Relaxed point defects in Ge7S3 (P-3)

Each is one defect in a periodic cell, named by the atoms that it adds and removes. Nearby atoms may have rearranged, and its site needn't be the most stable one. Unless it was free, the lattice is the bulk crystal's, which may come from another functional.

One interstitial H atom (Ge42HS18, charge +1), loosely relaxed in r2SCAN:
61
Lattice="-10.4207 -6.0164 0 0 -12.0328 0 -6.9471 0 12.0124" pbc="T T T"
Ge -10.467 -10.069 1.11
Ge -3.462 -10.072 1.129
Ge -6.956 -12.085 1.166
Ge -10.42 -6.057 1.168
Ge -3.482 -6.059 1.156
Ge -6.933 -4.06 1.153
Ge -10.421 -14.089 1.26
Ge -6.921 -8.026 1.311
Ge -3.465 -2.05 1.293
Ge -8.135 -10.078 1.891
Ge -8.076 -14.074 1.983
Ge -4.666 -12.038 1.971
Ge -1.159 -10.107 2.003
Ge -4.557 -8.054 2.007
Ge -11.533 -8.038 2.012
Ge -8.143 -6.008 2.021
Ge -1.191 -6.042 1.974
Ge -4.625 -4.09 2.009
S -11.688 -16.298 4.245
S -8.008 -13.981 4.247
S -11.685 -11.808 4.216
S -4.825 -11.756 4.225
S -11.263 -8.032 4.248
S -4.25 -8.036 4.241
S -8.147 -10.206 4.272
S -8.236 -5.771 4.256
S -4.705 -4.245 4.254
H -9.366 -10.847 4.379
Ge -6.9 -12.177 4.836
Ge -10.402 -6.024 4.76
Ge -3.443 -6.016 4.772
Ge -13.87 -12.078 7.219
Ge -10.425 -6.062 7.205
Ge -6.922 -12.108 7.276
S -12.595 -13.847 7.718
S -9.093 -12.355 7.713
S -13.006 -10.08 7.718
S -6.049 -10.107 7.71
S -9.174 -7.853 7.696
S -12.591 -6.288 7.717
S -5.618 -6.322 7.695
S -9.513 -4.083 7.7
S -5.641 -1.841 7.728
Ge -9.252 -8.015 9.939
Ge -5.744 -6.083 9.933
Ge -9.299 -4.05 9.938
Ge -12.715 -14.031 9.96
Ge -9.221 -12.096 9.959
Ge -12.769 -10.067 9.957
Ge -5.817 -10.067 9.957
Ge -16.183 -8.015 9.975
Ge -12.692 -6.073 9.956
Ge -6.938 -4.044 10.634
Ge -13.882 -16.07 10.67
Ge -10.413 -10.057 10.651
Ge -10.407 -14.065 10.812
Ge -13.885 -12.058 10.78
Ge -6.931 -12.056 10.787
Ge -13.873 -8.047 10.825
Ge -6.942 -8.046 10.785
Ge -10.403 -6.04 10.774

One interstitial H atom (Ge42HS18, charge -1), loosely relaxed in r2SCAN:
61
Lattice="-10.4207 -6.0164 0 0 -12.0328 0 -6.9471 0 12.0124" pbc="T T T"
Ge -3.468 -10.061 1.073
Ge -10.448 -10.03 1.098
Ge -10.448 -6.041 1.149
Ge -6.938 -4.007 1.088
Ge -6.929 -12.035 1.16
Ge -3.499 -6.006 1.151
Ge -6.948 -8.027 1.326
Ge -10.418 -14.039 1.351
Ge -8.032 -14.027 2.002
Ge -8.147 -10.079 1.985
Ge -1.179 -10.088 1.994
Ge -4.561 -8.042 1.979
Ge -8.146 -5.96 1.981
Ge -1.216 -5.969 2
Ge -4.666 -11.96 2.084
Ge -11.506 -8.032 2.086
Ge -4.686 -4.087 2.094
Ge -3.484 -2.015 2.51
H -3.512 -2.054 4.051
S -11.825 -16.416 4.218
S -7.596 -14.03 4.219
S -11.816 -11.546 4.211
S -4.923 -11.304 4.239
S -8.439 -10.347 4.209
S -10.82 -8.068 4.247
S -4.113 -8.149 4.195
S -8.237 -5.483 4.191
S -5.087 -4.635 4.253
Ge -6.981 -11.944 4.76
Ge -3.492 -6.089 4.769
Ge -10.335 -5.968 4.764
Ge -13.895 -12.1 7.214
Ge -6.979 -12.024 7.204
Ge -10.391 -6 7.208
S -12.614 -13.855 7.699
S -9.137 -12.264 7.674
S -13.026 -10.092 7.699
S -6.081 -10.041 7.725
S -9.141 -7.789 7.721
S -12.563 -6.267 7.7
S -5.639 -6.312 7.738
S -9.508 -4.019 7.695
S -5.7 -1.765 7.703
Ge -9.276 -12.146 9.938
Ge -12.775 -10.042 9.946
Ge -12.706 -6.049 9.947
Ge -12.599 -14.007 9.964
Ge -16.16 -12.052 9.979
Ge -5.833 -10.025 9.968
Ge -9.25 -7.963 9.967
Ge -9.374 -3.917 9.959
Ge -5.793 -1.961 9.954
Ge -13.875 -16.013 10.619
Ge -10.398 -10.044 10.602
Ge -6.989 -4.004 10.626
Ge -13.852 -12.057 10.772
Ge -6.975 -12.021 10.762
Ge -13.898 -8.021 10.821
Ge -10.414 -5.973 10.766
Ge -6.939 -8.001 10.854
Ge -10.397 -14.009 11.127

One interstitial H atom (Ge42HS18, atomic moments summing to 0.6 μB), loosely relaxed in r2SCAN:
61
Lattice="-10.4207 -6.0164 0 0 -12.0328 0 -6.9471 0 12.0124" pbc="T T T"
Ge -10.446 -10.09 1.077
Ge -3.478 -10.07 1.128
Ge -3.49 -6.046 1.119
Ge -6.944 -4.026 1.119
Ge -7.016 -11.989 1.193
Ge -10.418 -6.07 1.166
Ge -10.43 -14.089 1.255
Ge -6.929 -8.041 1.287
Ge -3.483 -2.026 1.284
Ge -1.202 -6.028 1.936
Ge -8.077 -14.033 1.966
Ge -4.708 -12.027 1.974
Ge -1.166 -10.118 1.982
Ge -11.539 -8.068 1.969
Ge -4.578 -8.036 1.974
Ge -8.122 -6.003 1.976
Ge -4.634 -4.076 1.975
Ge -8.185 -10.007 2.057
S -11.671 -16.322 4.225
S -8 -14.033 4.238
S -11.712 -11.777 4.18
S -4.81 -11.816 4.242
S -11.242 -8.058 4.209
S -4.26 -8.022 4.213
S -8.22 -5.799 4.22
S -4.723 -4.248 4.225
H -9.305 -10.909 4.642
S -8.108 -10.283 4.632
Ge -10.384 -6.055 4.721
Ge -3.452 -6.008 4.753
Ge -6.887 -12.238 4.879
Ge -13.873 -12.064 7.203
Ge -10.432 -6.06 7.16
Ge -6.882 -12.2 7.297
S -9.582 -4.054 7.642
S -12.597 -13.83 7.696
S -6.075 -10.159 7.705
S -12.993 -10.077 7.717
S -9.155 -7.824 7.686
S -12.595 -6.294 7.655
S -5.617 -6.32 7.692
S -9.055 -12.446 7.751
S -5.568 -1.886 7.782
Ge -12.72 -13.994 9.947
Ge -5.811 -10.062 9.947
Ge -9.254 -7.991 9.932
Ge -5.745 -6.063 9.932
Ge -12.7 -6.049 9.894
Ge -9.302 -4.023 9.882
Ge -9.212 -12.093 9.979
Ge -12.778 -10.05 9.964
Ge -16.159 -8.024 10.022
Ge -13.871 -16.045 10.637
Ge -10.414 -10.042 10.644
Ge -6.96 -4.033 10.627
Ge -10.415 -6.005 10.734
Ge -10.413 -14.056 10.811
Ge -6.917 -12.052 10.791
Ge -13.894 -12.034 10.804
Ge -13.846 -8.012 10.832
Ge -6.939 -8.037 10.777
